Relaxed structures: R-3m RbTmO2(10-14) on Pnma LaScO3(111)

3 cells of RbTmO2(10-14) on 1 of LaScO3(111), with [12-3-1] along [10-1]; the film is strained by −2.2% and −2.9% in the plane and +2.1% along its normal. The learned potential PET-MAD placed the film on the substrate, for up to three pairs of terminations. DFT then relaxed up to 6 Å on each side of the interface, with the rest of the substrate held and the rest of the film rigid, and the same atoms of each slab alone.

The interface (20 La, 108 O, 24 Rb, 20 Sc and 24 Tm atoms), relaxed in r2SCAN+rVV10:
196
Lattice="8.1028 0 0 3.971 9.041 0 0 0 51.84" pbc="T T F"
La 10.131 6.595 6.778
O 9.725 4.207 7.001
O 3.479 1.61 7.104
O 8.352 7.85 7.257
Sc 3.683 3.563 7.423
O 5.817 3.214 7.491
O 11.465 8.451 7.489
Sc 7.79 3.704 7.59
O 3.959 5.556 7.98
La 5.648 0.859 8.123
La 1.924 0.751 8.417
O 8.274 2.324 8.883
O 7.576 5.155 8.857
O 9.843 6.764 9.081
Sc 7.846 7.221 9.164
Sc 3.752 7.309 9.211
O 3.438 3.139 9.38
O 5.787 7.516 9.543
O 4.022 0.233 9.664
La 5.507 4.634 9.95
La 9.816 4.629 10.053
O 11.327 8.936 10.366
O 5.825 2.41 10.849
O 3.555 5.952 10.831
Sc 7.827 1.8 10.946
Sc 3.818 1.805 11.002
O 1.785 1.29 11.093
O 8.105 6.78 11.233
O 8.394 3.731 11.685
La 6.021 8.099 12.001
La 9.985 8.059 12.08
O 5.829 5.229 12.262
O 3.549 3.398 12.359
O 4.223 0.542 12.595
Sc 3.81 5.444 12.787
Sc 7.862 5.444 12.787
O 7.529 1.306 12.979
O 4.071 7.49 13.215
O 9.894 5.659 13.312
La 5.739 2.83 13.494
La 1.6 2.79 13.573
O 7.333 7.129 13.935
O 7.529 4.155 14.406
O 1.858 0.566 14.456
Sc 3.891 0.016 14.598
Sc 7.942 0.016 14.598
O 9.894 8.508 14.74
O 4.223 4.919 14.789
O 4.42 1.945 15.261
La 10.152 6.284 15.622
La 6.014 6.244 15.702
O 1.858 3.415 15.883
O 7.681 1.584 15.981
O 4.223 7.768 16.217
Sc 3.891 3.63 16.408
Sc 7.942 3.63 16.408
O 7.529 8.532 16.6
O 8.203 5.676 16.836
O 5.923 3.845 16.933
La 1.768 1.015 17.115
La 5.732 0.975 17.195
O 3.362 5.315 17.556
O 3.558 2.34 18.028
O 9.961 7.792 18.077
Sc 3.891 7.243 18.219
Sc 7.942 7.243 18.219
O 8.355 3.104 18.41
O 5.923 6.693 18.361
O 0.471 0.118 18.891
La 2.026 4.425 19.291
La 6.177 4.491 19.275
O 5.985 1.542 19.581
O 7.681 8.823 19.595
O 8.353 5.957 19.831
Sc 8.043 1.822 20.021
Sc 3.96 1.82 20.058
O 3.505 6.704 20.172
O 4.215 3.84 20.453
O 1.952 2.034 20.569
La 9.889 8.23 20.735
La 5.777 8.185 20.808
O 7.492 3.498 21.158
O 5.951 5.914 21.522
O 7.824 0.511 21.603
O 10.023 4.804 21.84
Sc 3.864 5.435 21.785
Sc 8.081 5.41 21.87
O 4.188 1.345 22.182
O 8.265 7.416 22.303
La 2.3 2.701 22.868
La 6.234 2.744 22.964
O 3.769 7.12 23.028
O 4.375 4.209 23.435
Sc 8.04 0.103 23.539
O 5.99 8.749 23.549
Sc 8.119 8.818 23.645
O 7.41 4.814 23.802
O 6.067 0.385 23.912
O 8.445 2.061 24.009
La 5.775 6.356 23.956
O 7.964 7.505 25.381
Rb 10.694 6.812 25.455
O 2.903 1.446 25.835
Tm 8.97 2.335 26.146
Rb 4.229 3.85 26.136
O 9.632 4.398 26.115
Tm 7.723 5.248 26.15
Tm 6.242 8.499 26.327
O 0.241 0.166 26.45
Rb 5.674 0.883 26.409
O 5.598 6.295 26.409
O 6.966 3.264 26.545
O 7.628 5.401 28.393
O 8.994 2.304 28.46
O 6.286 8.39 28.46
Rb 2.267 4.771 28.72
Tm 5.589 6.248 28.722
Tm 0.239 0.231 28.769
Rb 3.614 1.806 28.791
Tm 7.022 3.271 28.768
Rb 9.036 7.744 28.762
O 6.352 1.144 29.092
O 4.992 4.165 29.074
O 3.602 7.167 29.088
O 0.313 0.234 31.021
O 7.039 3.247 31.021
O 5.661 6.261 31.021
Tm 6.353 1.162 31.326
Rb 1.612 2.671 31.326
Tm 4.976 4.176 31.326
Rb 8.337 5.685 31.326
Tm 3.599 7.189 31.326
Rb 6.96 8.698 31.326
O 4.288 2.091 31.628
O 2.911 5.105 31.628
O 9.636 8.119 31.628
O 6.365 1.13 33.593
O 4.988 4.144 33.593
O 3.61 7.157 33.593
Rb 0.938 0.554 33.897
Tm 4.302 2.058 33.897
Rb 7.664 3.567 33.897
Tm 2.925 5.072 33.897
Rb 6.286 6.581 33.897
Tm 9.651 8.086 33.897
O 2.237 2.988 34.2
O 8.963 6.002 34.2
O 7.585 9.015 34.2
O 4.314 2.026 36.164
O 2.937 5.04 36.164
O 9.662 8.054 36.164
Rb 6.99 1.45 36.468
Tm 2.252 2.955 36.468
Rb 5.613 4.464 36.468
Tm 8.977 5.968 36.468
Rb 4.235 7.478 36.468
Tm 7.6 8.982 36.468
O 1.563 0.871 36.771
O 8.289 3.884 36.771
O 6.912 6.898 36.771
O 2.263 2.923 38.735
O 8.989 5.937 38.735
O 7.611 8.95 38.735
Tm 1.578 0.838 39.039
Rb 4.939 2.347 39.039
Tm 8.303 3.851 39.039
Rb 3.562 5.36 39.039
Tm 6.926 6.865 39.039
Rb 10.287 8.374 39.039
O 7.615 1.767 39.342
O 6.238 4.781 39.342
O 4.861 7.794 39.342
O 1.58 0.862 41.339
O 8.306 3.875 41.339
O 6.928 6.889 41.339
Tm 7.683 1.771 41.694
Tm 6.306 4.784 41.694
Tm 4.929 7.798 41.694
Rb 4.219 0.217 41.752
Rb 2.842 3.231 41.752
Rb 9.568 6.245 41.752
O 5.594 2.642 41.97
O 4.217 5.655 41.97
O 10.943 8.669 41.97
O 7.627 1.745 44.015
O 6.249 4.758 44.015
O 4.872 7.772 44.015
Tm 5.507 2.603 44.157
Tm 4.13 5.617 44.157
Tm 10.856 8.631 44.157
O 4.916 0.509 44.484
O 3.538 3.523 44.484
O 10.264 6.537 44.484
Rb 2.189 1.108 44.896
Rb 8.914 4.122 44.896
Rb 7.537 7.135 44.896

The strained slab of R-3m RbTmO2(10-14) alone (48 O, 24 Rb and 24 Tm atoms), relaxed in r2SCAN+rVV10:
96
Lattice="8.1028 0 0 3.971 9.041 0 0 0 33.6" pbc="T T F"
Rb 5.741 0.879 7.338
Rb 4.364 3.893 7.34
Rb 11.089 6.906 7.336
O 2.961 1.459 7.663
O 9.686 4.473 7.663
O 8.309 7.486 7.662
Tm 9.127 2.397 7.986
Tm 7.75 5.411 7.986
Tm 6.372 8.425 7.986
O 0.328 0.261 8.099
O 7.054 3.275 8.099
O 5.676 6.288 8.099
O 9.031 2.355 10.11
O 7.654 5.369 10.109
O 6.277 8.382 10.109
Rb 3.703 1.775 10.349
Rb 2.326 4.789 10.347
Rb 9.052 7.803 10.345
Tm 0.248 0.226 10.374
Tm 6.973 3.24 10.374
Tm 5.596 6.254 10.374
O 6.372 1.148 10.686
O 4.994 4.161 10.686
O 3.617 7.175 10.686
O 0.314 0.232 12.643
O 7.039 3.245 12.643
O 5.662 6.259 12.643
Tm 6.354 1.16 12.947
Rb 1.613 2.669 12.947
Tm 4.977 4.173 12.947
Rb 8.338 5.683 12.947
Tm 3.6 7.187 12.947
Rb 6.961 8.696 12.947
O 4.289 2.089 13.25
O 2.912 5.103 13.25
O 9.637 8.117 13.25
O 6.366 1.128 15.214
O 4.988 4.141 15.214
O 3.611 7.155 15.214
Rb 0.939 0.551 15.518
Tm 4.303 2.056 15.518
Rb 7.664 3.565 15.518
Tm 2.926 5.07 15.518
Rb 6.287 6.579 15.518
Tm 9.652 8.084 15.518
O 2.238 2.986 15.821
O 8.963 5.999 15.821
O 7.586 9.013 15.821
O 4.315 2.024 17.785
O 2.937 5.038 17.785
O 9.663 8.052 17.785
Rb 6.991 1.448 18.09
Tm 2.252 2.953 18.089
Rb 5.614 4.462 18.09
Tm 8.978 5.966 18.089
Rb 4.236 7.475 18.09
Tm 7.601 8.98 18.089
O 1.564 0.868 18.392
O 8.29 3.882 18.392
O 6.912 6.896 18.392
O 2.264 2.921 20.356
O 8.989 5.934 20.356
O 7.612 8.948 20.356
Tm 1.579 0.835 20.66
Rb 4.94 2.344 20.661
Tm 8.304 3.849 20.66
Rb 3.563 5.358 20.661
Tm 6.927 6.863 20.66
Rb 10.288 8.372 20.661
O 7.616 1.765 20.963
O 6.239 4.778 20.963
O 4.861 7.792 20.963
O 1.581 0.859 22.96
O 8.306 3.873 22.96
O 6.929 6.887 22.96
Tm 7.684 1.768 23.316
Tm 6.307 4.782 23.316
Tm 4.929 7.796 23.316
Rb 4.22 0.215 23.374
Rb 2.843 3.229 23.374
Rb 9.568 6.242 23.374
O 5.595 2.639 23.592
O 4.218 5.653 23.592
O 10.943 8.667 23.592
O 7.627 1.742 25.637
O 6.25 4.756 25.637
O 4.873 7.77 25.637
Tm 5.508 2.601 25.779
Tm 4.131 5.615 25.779
Tm 10.856 8.628 25.779
O 4.917 0.507 26.105
O 3.539 3.521 26.105
O 10.265 6.535 26.105
Rb 2.19 1.106 26.517
Rb 8.915 4.12 26.517
Rb 7.538 7.133 26.517

The interface (20 La, 108 O, 24 Rb, 20 Sc and 24 Tm atoms), relaxed in r2SCAN+rVV10:
196
Lattice="8.1028 0 0 3.971 9.041 0 0 0 51.84" pbc="T T F"
La 6.015 2.847 6.672
O 5.693 8.608 6.813
O 5.615 0.423 7.034
O 3.308 7.054 6.996
O 4.351 4.226 7.108
O 7.335 4.806 7.311
Sc 11.842 9.008 7.26
Sc 3.575 0.117 7.362
O 7.893 1.996 7.652
La 5.473 6.299 7.766
La 9.574 6.283 7.961
O 3.363 1.611 8.555
O 7.588 7.659 8.643
Sc 3.696 3.618 8.944
Sc 7.873 3.615 8.97
O 9.835 4.222 9.008
O 5.794 3.089 9.177
O 3.891 8.666 9.229
O 4.274 5.564 9.671
La 5.989 0.916 10.006
La 1.823 0.837 10.166
O 9.813 6.988 10.245
O 7.541 5.201 10.363
O 8.19 2.352 10.617
Sc 3.714 7.244 10.776
Sc 7.802 7.232 10.762
O 3.428 3.12 11.007
O 4.079 0.238 11.219
O 5.771 7.535 11.243
La 5.578 4.583 11.535
La 9.736 4.64 11.509
O 11.304 8.944 11.924
O 5.829 2.38 12.445
O 3.397 5.969 12.396
Sc 3.81 1.831 12.587
Sc 7.862 1.831 12.587
O 1.792 1.282 12.729
O 8.194 6.734 12.778
O 8.391 3.759 13.249
La 6.021 8.099 13.611
La 9.985 8.059 13.691
O 5.829 5.229 13.872
O 3.549 3.398 13.97
O 4.223 0.542 14.206
Sc 3.81 5.444 14.397
Sc 7.862 5.444 14.397
O 7.529 1.306 14.589
O 4.071 7.49 14.825
O 9.894 5.659 14.922
La 5.739 2.83 15.104
La 1.6 2.79 15.184
O 7.333 7.129 15.545
O 7.529 4.155 16.017
O 1.858 0.566 16.066
Sc 3.891 0.016 16.208
Sc 7.942 0.016 16.208
O 4.223 4.919 16.399
O 9.894 8.508 16.35
O 4.42 1.945 16.871
La 10.152 6.284 17.233
La 6.014 6.244 17.312
O 1.858 3.415 17.494
O 7.681 1.584 17.591
O 4.223 7.768 17.827
Sc 3.891 3.63 18.019
Sc 7.942 3.63 18.019
O 7.529 8.532 18.21
O 8.203 5.676 18.446
O 5.923 3.845 18.544
La 1.803 1.027 18.772
La 5.714 1.006 18.806
O 3.342 5.325 19.152
O 3.687 2.288 19.562
O 9.964 7.774 19.708
Sc 3.893 7.236 19.82
Sc 7.961 7.254 19.838
O 8.201 3.121 19.97
O 5.93 6.718 20.085
O 0.393 0.079 20.445
La 10.014 4.435 20.817
La 6.285 4.463 20.906
O 7.701 8.825 21.206
O 5.955 1.575 21.251
Sc 7.965 1.738 21.523
O 8.378 6.013 21.504
O 1.918 2.092 21.592
Sc 3.922 1.84 21.703
O 4.181 3.916 21.938
O 3.548 6.718 21.933
La 9.873 8.276 22.349
La 5.877 8.117 22.453
O 7.795 3.548 22.735
O 8.155 0.487 23.22
Sc 3.947 5.312 23.249
O 5.911 5.867 23.395
O 3.626 1.472 23.711
Sc 8.103 5.505 23.704
La 1.525 2.41 23.943
O 2.098 4.777 23.873
O 8.609 7.442 23.962
Rb 6.159 2.705 24.968
O 8.081 5.313 25.73
Rb 11.981 8.958 26.089
O 1.373 2.39 26.175
Tm 8.652 7.537 26.233
O 6.67 8.43 26.216
Rb 5.392 5.975 26.276
Tm 3.402 1.402 26.407
Tm 2.005 4.55 26.401
O 3.971 3.605 26.515
O 5.38 0.539 26.581
O 10.706 6.603 26.587
O 2 4.5 28.55
O 8.718 7.478 28.519
O 3.405 1.487 28.555
Rb 7.349 5.016 28.732
Tm 5.423 0.564 28.846
Rb 8.699 2.057 28.777
Tm 4.051 3.59 28.852
Tm 10.739 6.621 28.855
Rb 6.004 8.108 28.883
O 4.662 5.693 29.143
O 6.024 2.673 29.176
O 11.386 8.703 29.153
O 5.362 0.577 31.102
O 3.985 3.59 31.102
O 10.71 6.604 31.102
Rb 2.686 1.153 31.407
Tm 6.047 2.662 31.406
Rb 9.412 4.167 31.407
Tm 4.67 5.676 31.406
Rb 8.034 7.18 31.407
Tm 11.396 8.689 31.406
O 8.113 1.733 31.709
O 6.735 4.746 31.709
O 5.358 7.76 31.709
O 6.036 2.694 33.673
O 4.659 5.708 33.673
O 11.384 8.721 33.673
Rb 4.737 0.257 33.978
Tm 8.098 1.766 33.977
Rb 3.36 3.27 33.978
Tm 6.721 4.779 33.977
Rb 10.085 6.284 33.978
Tm 5.344 7.793 33.977
O 2.061 0.836 34.281
O 8.786 3.85 34.281
O 7.409 6.864 34.281
O 8.087 1.798 36.245
O 6.71 4.811 36.245
O 5.332 7.825 36.245
Tm 2.046 0.869 36.549
Rb 5.411 2.374 36.549
Tm 8.772 3.883 36.549
Rb 4.033 5.388 36.549
Tm 7.395 6.897 36.549
Rb 10.759 8.401 36.549
O 2.735 2.954 36.852
O 9.46 5.967 36.852
O 8.083 8.981 36.852
O 2.035 0.901 38.816
O 8.76 3.915 38.816
O 7.383 6.928 38.816
Rb 7.462 1.478 39.12
Tm 2.72 2.986 39.12
Rb 6.084 4.491 39.12
Tm 9.446 6 39.12
Rb 4.707 7.505 39.12
Tm 8.068 9.014 39.12
O 4.785 2.057 39.423
O 3.408 5.071 39.423
O 10.134 8.085 39.423
O 2.718 2.962 41.419
O 9.443 5.976 41.419
O 8.066 8.99 41.419
Rb 1.456 0.593 41.833
Tm 4.718 2.053 41.775
Rb 8.181 3.607 41.833
Tm 3.34 5.067 41.775
Rb 6.804 6.62 41.833
Tm 10.066 8.081 41.775
O 6.806 1.182 42.051
O 5.429 4.196 42.051
O 4.052 7.21 42.051
O 4.774 2.079 44.096
O 3.397 5.093 44.096
O 10.122 8.107 44.096
Tm 6.893 1.221 44.238
Tm 5.516 4.234 44.238
Tm 4.139 7.248 44.238
O 0.759 0.301 44.565
O 7.485 3.315 44.565
O 6.108 6.328 44.565
Rb 2.109 2.716 44.977
Rb 8.835 5.73 44.977
Rb 7.457 8.743 44.977
